Relaxed structures from a DFT study of these cases, among others:
- the reaction Ga(acac)* + F* + Hacac(g) → Ga(acac)2* + HF(g) at a top Ga atom (originally bonded to 5 F) on amorphous GaF3
- the reaction Ga(acac)2* + F* → Ga vacancy + GaF(acac)2(g) at a top Ga atom (originally bonded to 5 F) on amorphous GaF3
- the reaction Ga* + 3 F* → Ga vacancy + GaF3(g) at a top Ga atom (originally bonded to 5 F) on amorphous GaF3
- the reaction Ga* + 3 F* + 2 Hacac(g) → Ga vacancy + GaF(acac)2(g) + 2 HF(g) at a top Ga atom (originally bonded to 5 F) on amorphous GaF3
- the vacancy left by removing a top Ga atom (originally bonded to 5 F) and 3 F on amorphous GaF3
- the reaction Ga(acac)* + F* + Sn(acac)2(g) → Ga(acac)2* + SnF(acac)(g) at a top Ga atom (originally bonded to 5 F) on amorphous GaF3
- the reaction Ga* + 3 F* + 2 Sn(acac)2(g) → Ga vacancy + GaF(acac)2(g) + 2 SnF(acac)(g) at a top Ga atom (originally bonded to 5 F) on amorphous GaF3
- a top Ga atom (originally bonded to 5 F) carrying 1 acac (the surface has 1 F fewer) on amorphous GaF3

They can include metastable forms and reference structures, such as a clean host or a free molecule. Learned potentials proposed many of the starting structures, and made any amorphous part.

A slab (C10F70Ga24H14O4), relaxed in r2SCAN+rVV10 with the first 37 atoms held:
122
Lattice="11.8 0 0 0 11.8 0 0 0 30" pbc="T T F"
F 5.499 10.3 6
F 2.721 4.565 6.251
F 8.123 4.655 6.911
F 0.906 1.278 6.956
F 5.497 5.391 7.026
F 10.036 0.454 7.3
F 3.39 7.111 7.346
F 7.75 7.463 7.412
Ga 3.699 5.171 7.524
F 10.577 3.028 7.555
Ga 5.578 10.918 7.602
F 7.37 11.511 7.599
F 5.22 0.968 7.843
Ga 7.06 5.948 7.872
F 0.721 6.88 7.936
F 3.733 10.646 8.024
Ga 11.488 1.407 8.189
F 8.195 2.291 8.338
F 4.308 3.477 8.263
Ga 9.163 3.945 8.331
F 10.085 5.64 8.307
F 1.759 9.291 8.547
Ga 8.721 0.465 8.625
Ga 2.305 7.481 8.839
F 2.752 1.047 8.898
F 10.232 8.165 8.928
F 5.935 9.578 8.884
F 2.911 5.622 9.138
F 5.808 6.727 9.138
F 9.158 10.447 9.086
Ga 2.246 11.035 9.052
F 0.512 11.544 9.05
Ga 4.396 1.905 9.258
F 7.716 4.903 9.253
Ga 11.276 6.661 9.362
F 0.51 2.511 9.515
F 10.194 1.097 9.606
F 3.76 8.16 9.829
F 0.274 5.077 9.874
F 9.914 3.671 10.004
F 4.69 0.178 10.191
F 7.695 0.418 10.215
F 1.01 7.482 10.222
Ga 5.632 8.233 10.229
Ga 9.251 9.05 10.244
F 5.964 2.262 10.266
F 7.616 8.169 10.301
F 3.493 2.832 10.598
F 2.718 10.674 10.814
Ga 11.566 3.574 10.885
F 10.096 6.712 10.902
F 10.872 9.172 11.19
F 5.633 4.732 11.295
F 8.054 3.089 11.401
F 5.308 9.66 11.361
F 1.496 1.206 11.512
Ga 7.085 1.437 11.657
F 1.417 3.83 11.709
F 8.688 10.022 11.742
F 2.855 6.103 11.836
F 5.418 7.16 11.762
Ga 4.305 11.193 11.879
F 11.03 2.183 12.02
F 10.789 4.608 12.249
F 6.051 0.051 12.31
Ga 2.671 2.578 12.261
F 10.939 11.446 12.278
Ga 7.065 4.279 12.411
F 8.328 5.575 12.441
F 3.801 1.106 12.587
Ga 4.502 5.653 12.575
F 8.53 0.92 12.744
F 0.166 6.944 12.744
F 2.168 8.543 12.685
Ga 10.208 6.277 12.834
Ga 10.238 9.8 12.906
Ga 0.276 0.949 12.975
F 6.33 2.638 12.969
F 3.796 3.886 13.006
F 9.542 8.053 13.138
F 3.762 10.359 13.4
Ga 1.914 6.756 13.476
F 1.451 11.386 13.457
F 1.544 2.211 13.729
F 6.038 5.199 13.668
F 3.845 6.645 13.98
F 11.723 9.472 13.962
F 1.573 5.187 14.189
Ga 1.891 9.668 14.157
F 9.316 10.696 14.242
O 10.91 1.166 14.543
F 10.052 5.827 14.522
Ga 8.865 0.741 14.631
O 8.643 2.678 14.786
O 7.002 0.465 14.852
F 1.744 7.914 14.956
H 4.638 1.453 15.123
H 4.49 11.533 15.427
C 11.335 1.905 15.579
H 1.326 0.708 15.71
C 9.309 3.331 15.661
H 7.92 4.944 15.663
F 2.282 10.38 15.713
C 4.887 0.665 15.838
C 6.368 0.574 15.957
C 10.605 2.959 16.071
C 0.797 1.49 16.247
C 8.599 4.443 16.349
H 1.448 2.352 16.395
O 9.231 0.348 16.474
H 4.405 0.855 16.794
H 9.287 5.164 16.78
H 11.054 3.525 16.875
H 7.996 3.991 17.145
C 6.988 0.584 17.215
H 0.531 1.091 17.231
C 8.356 0.419 17.411
H 6.355 0.652 18.087
C 8.921 0.304 18.791
H 9.494 11.179 18.863
H 9.621 1.126 18.956
H 8.151 0.322 19.559

A slab (C10F70Ga24H14O4), relaxed in r2SCAN+rVV10 with the first 37 atoms held:
122
Lattice="11.8 0 0 0 11.8 0 0 0 30" pbc="T T F"
F 5.499 10.3 6
F 2.721 4.565 6.251
F 8.123 4.655 6.911
F 0.906 1.278 6.956
F 5.497 5.391 7.026
F 10.036 0.454 7.3
F 3.39 7.111 7.346
F 7.75 7.463 7.412
Ga 3.699 5.171 7.524
F 10.577 3.028 7.555
Ga 5.578 10.918 7.602
F 7.37 11.511 7.599
F 5.22 0.968 7.843
Ga 7.06 5.948 7.872
F 0.721 6.88 7.936
F 3.733 10.646 8.024
Ga 11.488 1.407 8.189
F 8.195 2.291 8.338
F 4.308 3.477 8.263
Ga 9.163 3.945 8.331
F 10.085 5.64 8.307
F 1.759 9.291 8.547
Ga 8.721 0.465 8.625
Ga 2.305 7.481 8.839
F 2.752 1.047 8.898
F 10.232 8.165 8.928
F 5.935 9.578 8.884
F 2.911 5.622 9.138
F 5.808 6.727 9.138
F 9.158 10.447 9.086
Ga 2.246 11.035 9.052
F 0.512 11.544 9.05
Ga 4.396 1.905 9.258
F 7.716 4.903 9.253
Ga 11.276 6.661 9.362
F 0.51 2.511 9.515
F 10.194 1.097 9.606
F 3.761 8.158 9.837
F 0.301 5.081 9.898
F 9.913 3.698 10.001
F 4.684 0.118 10.165
F 5.934 2.194 10.247
F 1.031 7.49 10.231
Ga 5.639 8.227 10.23
F 7.755 0.427 10.296
F 7.612 8.192 10.32
Ga 9.263 9.064 10.252
F 3.434 2.759 10.632
F 2.686 10.666 10.821
Ga 11.554 3.57 10.87
F 10.14 6.669 10.852
F 10.872 9.3 11.173
F 8.037 3.004 11.332
F 5.807 4.695 11.376
F 5.236 9.624 11.415
F 1.462 1.087 11.74
F 8.655 10.076 11.719
Ga 7.108 1.42 11.751
F 1.389 3.795 11.766
F 2.948 5.968 11.751
F 5.418 7.157 11.769
Ga 4.309 11.218 11.845
F 11.005 2.13 11.908
Ga 2.651 2.53 12.326
F 10.763 4.53 12.285
F 8.315 5.693 12.266
F 6.049 11.788 12.359
F 3.822 1.091 12.618
Ga 7.288 4.19 12.603
Ga 4.665 5.559 12.568
F 0.212 6.747 12.639
F 10.902 11.472 12.564
Ga 10.144 6.194 12.789
F 6.189 2.627 12.874
F 9.585 7.992 12.884
Ga 10.151 9.796 12.942
F 3.757 3.877 13.033
F 2.205 8.311 13.045
Ga 0.155 1.112 13.167
F 8.318 1.057 13.182
Ga 1.948 6.474 13.261
F 3.478 10.453 13.323
H 7.235 8.702 13.356
F 6.121 5.182 13.739
F 1.515 2.308 13.828
F 8.561 3.582 13.802
F 11.798 9.34 13.795
F 3.817 6.478 13.938
Ga 1.802 9.837 14.064
F 1.211 11.59 14.089
F 10.715 1.626 14.419
C 7.353 8.612 14.436
O 9.181 10.216 14.438
F 1.482 5.383 14.52
F 9.971 5.997 14.523
H 7.923 7.698 14.622
Ga 8.845 1.964 14.922
H 6.373 8.521 14.901
C 8.088 9.794 14.978
H 4.663 3.209 15.21
O 7.014 2.139 15.436
F 2.226 9.37 15.672
O 9.063 0.463 16.058
C 6.585 3.158 16.096
C 7.602 10.428 16.12
C 5.098 3.235 16.211
O 9.532 3.211 16.182
H 6.755 9.981 16.62
H 4.735 2.348 16.736
H 4.763 4.129 16.731
C 7.395 4.119 16.698
C 8.8 4.097 16.739
C 8.147 11.598 16.652
H 10.119 5.726 16.764
H 6.899 4.931 17.21
C 9.546 5.145 17.492
H 7.505 1.366 17.945
C 7.702 0.294 17.991
H 8.888 5.804 18.054
H 10.263 4.668 18.161
H 6.83 11.564 18.367
H 8.53 0.156 18.691

A slab (C10F70Ga24H14O4), relaxed in r2SCAN+rVV10 with the first 37 atoms held:
122
Lattice="11.8 0 0 0 11.8 0 0 0 30" pbc="T T F"
F 5.499 10.3 6
F 2.721 4.565 6.251
F 8.123 4.655 6.911
F 0.906 1.278 6.956
F 5.497 5.391 7.026
F 10.036 0.454 7.3
F 3.39 7.111 7.346
F 7.75 7.463 7.412
Ga 3.699 5.171 7.524
F 10.577 3.028 7.555
Ga 5.578 10.918 7.602
F 7.37 11.511 7.599
F 5.22 0.968 7.843
Ga 7.06 5.948 7.872
F 0.721 6.88 7.936
F 3.733 10.646 8.024
Ga 11.488 1.407 8.189
F 8.195 2.291 8.338
F 4.308 3.477 8.263
Ga 9.163 3.945 8.331
F 10.085 5.64 8.307
F 1.759 9.291 8.547
Ga 8.721 0.465 8.625
Ga 2.305 7.481 8.839
F 2.752 1.047 8.898
F 10.232 8.165 8.928
F 5.935 9.578 8.884
F 2.911 5.622 9.138
F 5.808 6.727 9.138
F 9.158 10.447 9.086
Ga 2.246 11.035 9.052
F 0.512 11.544 9.05
Ga 4.396 1.905 9.258
F 7.716 4.903 9.253
Ga 11.276 6.661 9.362
F 0.51 2.511 9.515
F 10.194 1.097 9.606
F 3.752 8.175 9.827
F 0.242 5.069 9.929
F 9.866 3.629 10.012
F 4.707 0.132 10.139
F 1.033 7.473 10.221
Ga 5.627 8.227 10.226
Ga 9.237 9.032 10.218
F 7.794 0.52 10.326
F 5.936 2.229 10.312
F 7.593 8.182 10.327
F 3.436 2.778 10.624
F 10.045 6.678 10.827
F 2.717 10.672 10.818
Ga 11.504 3.531 10.897
F 10.925 9.126 11.088
F 5.299 9.646 11.386
F 5.795 4.679 11.496
F 1.489 1.116 11.639
F 8.082 3.124 11.665
F 2.868 5.928 11.674
F 5.329 7.159 11.744
F 8.773 10.074 11.679
Ga 7.143 1.49 11.821
F 1.341 3.777 11.773
Ga 4.36 11.232 11.825
F 10.995 2.116 12.02
F 11.201 11.329 12.234
F 6.069 0.031 12.338
Ga 2.639 2.53 12.311
F 10.673 4.536 12.253
F 8.253 5.762 12.391
Ga 4.537 5.587 12.542
F 0.143 6.803 12.5
F 3.798 1.071 12.608
Ga 10.094 6.228 12.758
F 2.155 8.319 12.805
Ga 10.35 9.743 12.786
Ga 7.164 4.28 12.875
F 3.693 3.88 13.038
F 9.559 8.049 12.994
F 8.412 0.918 13.132
Ga 0.229 0.978 13.088
F 6.21 2.595 13.052
Ga 1.836 6.479 13.161
F 3.62 10.359 13.289
F 1.482 2.23 13.803
F 5.854 5.327 13.821
F 0.066 9.304 13.818
F 3.633 6.559 13.875
F 1.407 11.501 13.945
Ga 1.922 9.748 13.964
F 9.436 10.457 14.16
F 1.353 5.331 14.363
F 10.822 0.932 14.469
O 8.065 4.05 14.463
F 10.255 6.019 14.492
H 7.749 6.676 14.757
H 5.511 9.402 14.782
Ga 8.954 0.355 14.985
O 7.207 11.459 15.225
C 8.286 4.732 15.524
F 2.331 9.189 15.549
C 7.776 6.127 15.694
O 8.712 1.998 15.763
C 5.586 9.859 15.773
H 4.851 10.664 15.804
C 6.958 10.422 15.938
H 6.754 6.072 16.082
H 8.398 6.663 16.408
H 5.344 9.108 16.521
O 9.712 11.27 16.531
C 9.322 2.786 16.571
C 9.008 4.138 16.565
C 7.862 9.809 16.811
H 11.131 1.765 16.972
C 9.165 10.243 17.063
H 7.516 8.934 17.342
H 9.391 4.771 17.351
H 10.844 9.016 17.439
C 10.326 2.244 17.534
C 10.038 9.484 18.011
H 9.877 1.47 18.157
H 10.743 3.033 18.154
H 9.492 8.715 18.553
H 10.507 10.175 18.712

A slab (C10F70Ga24H14O4), relaxed in r2SCAN+rVV10 with the first 37 atoms held:
122
Lattice="11.8 0 0 0 11.8 0 0 0 30" pbc="T T F"
F 5.499 10.3 6
F 2.721 4.565 6.251
F 8.123 4.655 6.911
F 0.906 1.278 6.956
F 5.497 5.391 7.026
F 10.036 0.454 7.3
F 3.39 7.111 7.346
F 7.75 7.463 7.412
Ga 3.699 5.171 7.524
F 10.577 3.028 7.555
Ga 5.578 10.918 7.602
F 7.37 11.511 7.599
F 5.22 0.968 7.843
Ga 7.06 5.948 7.872
F 0.721 6.88 7.936
F 3.733 10.646 8.024
Ga 11.488 1.407 8.189
F 8.195 2.291 8.338
F 4.308 3.477 8.263
Ga 9.163 3.945 8.331
F 10.085 5.64 8.307
F 1.759 9.291 8.547
Ga 8.721 0.465 8.625
Ga 2.305 7.481 8.839
F 2.752 1.047 8.898
F 10.232 8.165 8.928
F 5.935 9.578 8.884
F 2.911 5.622 9.138
F 5.808 6.727 9.138
F 9.158 10.447 9.086
Ga 2.246 11.035 9.052
F 0.512 11.544 9.05
Ga 4.396 1.905 9.258
F 7.716 4.903 9.253
Ga 11.276 6.661 9.362
F 0.51 2.511 9.515
F 10.194 1.097 9.606
F 3.76 8.164 9.831
F 0.284 5.079 9.883
F 9.917 3.685 10.002
F 4.698 0.173 10.204
F 7.704 0.418 10.228
F 1.01 7.486 10.221
Ga 5.629 8.234 10.229
Ga 9.241 9.047 10.235
F 5.963 2.254 10.278
F 7.613 8.153 10.3
F 3.487 2.8 10.62
F 2.726 10.665 10.808
Ga 11.568 3.575 10.885
F 10.102 6.669 10.879
F 10.844 9.171 11.182
F 5.579 4.73 11.251
F 8.049 3.087 11.367
F 5.335 9.665 11.371
F 1.489 1.196 11.496
Ga 7.104 1.431 11.672
F 1.409 3.818 11.728
F 8.639 10.038 11.711
F 2.839 6.12 11.826
F 5.417 7.158 11.76
Ga 4.303 11.19 11.886
F 11.009 2.167 11.974
F 10.875 11.416 12.228
Ga 2.645 2.557 12.296
Ga 7.036 4.301 12.324
F 10.782 4.583 12.276
F 6.05 0.07 12.354
F 8.307 5.58 12.378
F 3.789 1.096 12.612
Ga 4.47 5.65 12.568
F 0.151 6.933 12.742
F 2.128 8.561 12.695
F 8.526 0.95 12.803
Ga 10.203 6.254 12.809
Ga 0.241 0.93 12.932
Ga 10.173 9.818 12.901
F 6.367 2.662 12.978
F 3.782 3.881 13.005
F 9.53 8.039 13.007
F 3.758 10.358 13.4
F 1.396 11.34 13.384
Ga 1.9 6.774 13.476
F 6.032 5.212 13.618
F 1.488 2.148 13.743
H 7.219 8.933 13.687
F 3.841 6.671 13.967
F 11.64 9.478 13.984
F 1.591 5.192 14.165
Ga 1.834 9.68 14.17
F 10.82 1 14.346
O 9.095 10.553 14.342
F 9.926 5.952 14.516
Ga 8.922 0.786 14.707
H 8.017 7.756 14.74
C 7.52 8.728 14.713
O 7.075 0.376 15.015
H 4.368 0.566 14.978
F 1.702 7.92 14.959
O 8.72 2.626 15.078
C 8.417 9.8 15.224
H 6.635 8.672 15.348
H 8.3 5.119 15.533
C 6.277 1.119 15.693
F 2.234 10.395 15.712
C 7.778 3.081 15.839
C 4.919 0.554 15.923
C 6.615 2.387 16.172
H 4.982 11.305 16.216
C 7.996 4.462 16.349
O 9.545 0.362 16.512
C 8.531 10.032 16.568
H 4.35 1.118 16.657
H 5.88 2.908 16.768
H 7.119 4.851 16.861
H 8.85 4.446 17.032
H 8.041 9.331 17.23
C 9.215 11.125 17.152
C 9.565 11.083 18.602
H 10.453 10.454 18.721
H 9.792 0.281 18.967
H 8.767 10.628 19.188
